Relaxed surfaces of KMg2BiSe (P21/c)

Miller indices refer to the conventional cell with roughly a = 9.1 Å, b = 12.2 Å, c = 10.9 Å, beta = 90.2°. A slab's termination, or an adsorbate's site, needn't be the most stable one. Unless it was free, the lattice is the bulk crystal's, which may come from another functional.

A (010) slab (8 Bi, 8 K, 16 Mg and 8 Se atoms), relaxed in r2SCAN+rVV10:
40
Lattice="9.0284 0 0 -0.1305 11.2707 0 0 0 25.6966" pbc="T T F"
K 3.502 2.472 7.598
Bi 1.108 0.025 7.708
K 7.759 2.447 7.98
Se 5.546 11.116 8.327
Mg 5.619 6.181 8.996
Mg 1.004 6.226 9.076
Mg 3.221 10.307 9.06
Mg 7.839 10.158 9.196
Se 7.822 7.358 9.484
Bi 3.313 7.558 9.452
Bi 5.445 3.727 10.237
Se 1.076 3.962 10.288
Mg 1.208 1.096 10.372
Mg 5.565 0.901 10.657
Mg 7.826 5.017 11.152
Mg 3.267 5.285 11.29
Se 3.307 0.159 11.784
Bi 7.997 0.238 11.905
K 5.644 8.579 11.994
K 1.027 8.62 12.091
K 1.092 2.985 13.605
K 5.71 2.943 13.702
Bi 7.932 5.873 13.792
Se 3.242 5.794 13.913
Mg 3.201 10.92 14.406
Mg 7.761 10.652 14.544
Mg 5.5 6.536 15.039
Mg 1.142 6.732 15.325
Se 1.011 9.598 15.408
Bi 5.38 9.363 15.46
Se 7.887 1.723 16.213
Bi 3.378 1.923 16.245
Mg 7.905 4.522 16.501
Mg 1.069 0.591 16.62
Mg 3.286 4.672 16.637
Mg 5.684 0.545 16.701
Se 5.611 5.481 17.369
K 7.694 8.083 17.717
Bi 1.043 5.66 17.988
K 3.437 8.108 18.099

A (021) slab (16 Bi, 16 K, 32 Mg and 16 Se atoms), relaxed in r2SCAN+rVV10 with the first 36 atoms held:
80
Lattice="9.0284 0 0 -0.2609 25.3815 0 0 0 27.2028" pbc="T T F"
Se 7.783 12.069 11.348
Bi 3.416 12.151 11.608
Mg 7.827 9.343 11.77
Bi 0.949 16.123 11.769
Se 5.557 15.955 11.92
Mg 3.378 2.973 12.149
Mg 3.313 9.35 12.089
Mg 7.892 2.709 12.327
Se 1.18 1.423 12.406
Bi 5.547 1.164 12.489
Mg 7.75 14.532 12.54
Se 5.491 22.022 12.459
Mg 3.276 14.74 12.61
Bi 0.884 21.995 12.683
K 5.796 6.124 12.96
K 7.766 18.725 12.996
K 3.037 18.912 13.011
K 1.067 6.244 13.105
K 7.7 24.5 14.098
K 5.731 11.832 14.192
K 1.002 12.019 14.206
K 2.971 24.62 14.242
Bi 7.884 8.748 14.52
Mg 5.492 16.004 14.592
Bi 3.481 4.198 14.714
Se 3.276 8.722 14.744
Mg 1.017 16.212 14.663
Se 7.848 3.939 14.797
Mg 1.136 2.653 14.876
Mg 5.65 2.389 15.054
Mg 5.455 21.394 15.114
Se 3.211 14.788 15.283
Bi 7.818 14.621 15.434
Mg 0.94 21.401 15.433
Bi 5.352 18.592 15.595
Se 0.984 18.675 15.855
K 5.551 21.701 7.949
K 1.053 21.833 8.098
K 5.767 1.796 9.04
K 1.186 1.901 9.079
Bi 3.3 19.453 9.2
Bi 7.719 24.168 9.157
Mg 5.542 5.79 9.614
Se 3.165 24.038 9.639
Se 7.587 19.418 9.721
Mg 1.165 6.099 9.763
Bi 7.962 4.433 9.946
Se 3.279 4.568 9.97
Mg 0.886 18.354 10.073
Mg 5.461 18.015 10.215
Bi 5.46 8.468 10.314
Mg 5.605 11.184 10.266
Mg 1.066 11.249 10.521
Se 1.116 8.63 10.684
Mg 5.443 24.217 10.942
Mg 3.238 21.767 11.02
Mg 7.663 21.8 10.95
Mg 0.914 24.36 11.031
Mg 7.853 6.384 16.171
Mg 5.53 8.977 16.183
Mg 3.325 6.527 16.261
Mg 1.105 8.944 16.253
Se 7.651 22.114 16.519
Mg 7.701 19.495 16.682
Mg 3.162 19.56 16.936
Bi 3.308 22.276 16.888
Mg 3.306 12.728 16.988
Mg 7.881 12.389 17.13
Se 5.75 0.794 17.233
Bi 1.067 0.929 17.257
Mg 7.603 24.645 17.44
Se 1.181 11.325 17.482
Se 5.603 6.706 17.564
Mg 3.225 24.954 17.589
Bi 1.049 6.576 18.046
Bi 5.467 11.291 18.003
K 7.842 3.461 18.124
K 3.261 3.566 18.163
K 7.714 8.911 19.105
K 3.216 9.043 19.254

A (011) slab (16 Bi, 16 K, 32 Mg and 16 Se atoms), relaxed in r2SCAN+rVV10 with the first 40 atoms held:
80
Lattice="9.0284 0 0 -0.1305 16.2213 0 0 0 32.4146" pbc="T T F"
Se 5.622 15.057 12.382
Mg 5.622 8.673 12.482
Mg 1.148 8.847 12.615
Bi 1.014 14.96 12.586
Se 3.341 7.3 12.748
Bi 7.949 7.093 12.838
Bi 5.547 3.113 13.855
Se 1.18 3.385 13.859
Mg 3.378 4.936 14.11
Mg 7.892 4.629 14.195
Bi 5.482 10.805 14.259
Se 1.115 10.8 14.531
K 7.961 0.661 14.727
Mg 5.585 13.614 14.698
K 3.232 0.728 14.902
Mg 1.071 13.519 15.002
Mg 7.827 11.093 15.786
K 5.796 7.662 15.886
K 1.067 7.73 16.061
Mg 3.313 10.998 16.09
Se 7.783 13.811 16.257
Bi 3.416 13.806 16.529
Mg 1.136 3.762 16.593
Mg 5.65 3.454 16.677
Se 7.848 5.006 16.928
Bi 3.481 5.278 16.932
Bi 1.08 1.297 17.95
Se 5.687 1.09 18.04
Bi 7.884 9.651 18.202
Mg 7.75 15.764 18.173
Mg 3.276 15.939 18.306
Se 3.276 9.554 18.406
Mg 7.815 6.853 18.946
K 5.731 12.678 18.876
K 1.002 12.851 18.949
Mg 3.341 6.98 19.125
Mg 5.557 9.241 19.768
K 7.896 3.371 19.944
Mg 1.083 9.368 19.947
K 3.167 3.543 20.017
K 5.785 0.162 8.012
K 1.342 0.241 8.151
Bi 3.434 13.795 8.407
Se 7.708 13.582 8.97
Mg 5.577 12.18 9.053
Mg 1.03 12.621 9.08
Bi 1.124 9.861 9.796
Se 5.64 9.621 9.935
Bi 7.99 2 9.963
Mg 3.393 8.401 10.288
Mg 7.889 8.405 10.338
Se 3.435 1.702 10.353
K 5.735 4.782 10.815
K 1.134 4.903 10.883
Mg 3.364 15.326 10.924
Mg 7.798 15.419 10.891
Mg 5.705 1.413 11.668
Mg 1.189 1.53 11.8
K 7.932 12.001 12.093
K 3.163 12.077 12.124
Se 5.622 6.629 20.41
Mg 5.596 0.069 20.734
Bi 1.03 6.574 20.675
Se 3.188 14.943 20.742
Mg 1.14 0.322 20.829
Bi 7.82 14.803 20.864
Mg 7.837 12.195 21.844
Mg 3.325 12.524 21.786
Se 1.15 11.145 21.864
Bi 5.463 10.824 22.216
Bi 5.443 2.236 22.41
Se 1.058 2.357 22.541
Mg 5.488 5.164 22.879
K 7.693 8.271 22.938
Mg 1.047 5.206 23.183
K 2.993 8.665 23.208
Mg 7.816 2.895 23.606
Mg 3.221 3.031 23.845
Se 7.744 5.322 24.206
Bi 3.353 5.651 24.79

A (012) slab (24 Bi, 24 K, 48 Mg and 24 Se atoms), relaxed in r2SCAN+rVV10 with the first 56 atoms held:
120
Lattice="9.0284 0 0 -0.1305 25.9122 0 0 0 30.6824" pbc="T T F"
Se 5.752 1.104 12.404
Mg 5.687 3.775 12.526
Bi 1.145 0.949 12.567
Mg 1.213 3.839 12.736
K 5.861 7.318 12.754
K 1.132 7.459 12.877
Mg 5.65 14.652 12.854
Mg 1.136 14.971 12.87
Bi 5.482 22.391 12.857
Mg 7.881 10.469 13.051
Se 1.115 22.301 13.114
Mg 3.406 10.594 13.232
Se 5.687 11.98 13.409
Bi 1.08 12.205 13.388
K 5.796 18.897 13.419
Se 7.848 16.047 13.578
K 1.067 18.906 13.606
Bi 3.481 16.304 13.667
Mg 5.585 24.921 14.152
Mg 7.827 22.186 14.397
Mg 1.071 24.736 14.412
Mg 3.313 22.001 14.656
Bi 5.547 4.706 15.141
K 7.961 2.104 15.202
Se 1.18 4.963 15.231
K 3.232 2.113 15.389
Bi 7.949 8.805 15.42
Se 3.341 9.03 15.4
Mg 5.622 10.416 15.576
Se 7.783 24.621 15.695
Mg 1.148 10.541 15.757
Mg 7.892 6.039 15.938
K 7.896 13.551 15.931
Mg 3.378 6.358 15.954
Bi 3.416 24.531 15.952
K 3.167 13.692 16.055
Mg 7.815 17.171 16.072
Bi 7.884 20.061 16.241
Mg 3.341 17.235 16.282
Se 3.276 19.905 16.404
Se 5.622 16.512 17.478
Bi 1.014 16.356 17.642
Mg 5.557 19.182 17.6
Mg 1.083 19.246 17.81
K 5.731 22.725 17.828
Mg 5.65 4.147 17.929
Mg 1.136 4.466 17.945
Bi 5.482 11.886 17.931
K 1.002 22.866 17.952
Mg 7.75 25.877 18.126
Se 1.115 11.796 18.188
Mg 3.406 0.089 18.307
Se 5.687 1.475 18.483
Bi 1.08 1.7 18.463
K 5.796 8.392 18.493
Se 7.848 5.542 18.652
Bi 5.618 6.793 7.353
Se 1.249 6.808 8.106
K 1.192 17.78 8.137
Bi 3.544 1.044 8.244
K 5.961 3.467 8.215
Bi 1.034 22.809 8.176
Mg 5.58 25.273 8.29
Mg 1.02 25.608 8.301
Mg 7.826 21.226 8.387
Mg 3.398 21.49 8.355
Se 5.659 22.634 8.433
K 1.279 3.656 8.532
Se 7.862 0.658 8.69
Mg 7.894 6.542 8.997
Mg 5.773 8.87 9.165
Mg 3.552 6.572 9.378
Mg 1.147 8.843 9.506
Bi 5.651 15.05 9.817
Se 3.309 19.597 10.081
K 8.09 12.709 10.25
K 3.21 12.749 10.342
Se 1.138 15.454 10.276
Bi 7.926 19.294 10.379
Mg 5.559 20.851 10.547
Se 7.919 9.342 10.591
Mg 1.137 21.072 10.653
Bi 3.537 9.239 10.791
Mg 7.801 16.445 10.895
Mg 3.52 16.537 10.869
Mg 3.488 1.814 11.039
Mg 7.92 1.823 11.06
K 7.943 24.128 11.072
K 3.157 24.271 11.137
Bi 8.004 4.686 11.175
Se 3.414 4.461 11.315
Bi 3.463 5.757 18.71
K 1.116 8.471 18.703
Mg 5.451 14.355 19.362
Mg 7.845 11.795 19.459
Mg 1.142 14.194 19.591
Mg 3.318 11.716 19.825
K 7.698 17.252 20.211
Se 1.176 20.441 20.191
Mg 5.521 25.582 20.397
K 3.064 17.442 20.505
Bi 5.468 19.946 20.468
Se 3.26 24.413 20.502
Mg 1.01 25.721 20.497
Se 7.788 14.13 20.59
Mg 7.848 21.295 20.569
Mg 3.355 21.677 20.623
Bi 7.799 24.15 20.649
K 7.895 3.342 21.163
Mg 7.945 6.704 21.23
K 3.316 3.368 21.256
Mg 3.255 6.668 21.355
Se 3.317 9.375 21.447
Bi 3.357 14.144 21.358
Bi 7.916 9.698 21.458
Se 5.624 5.953 22.216
Mg 5.575 8.481 22.254
Mg 1.131 8.482 22.611
K 6.084 12.546 22.782
Bi 1.05 5.678 22.878
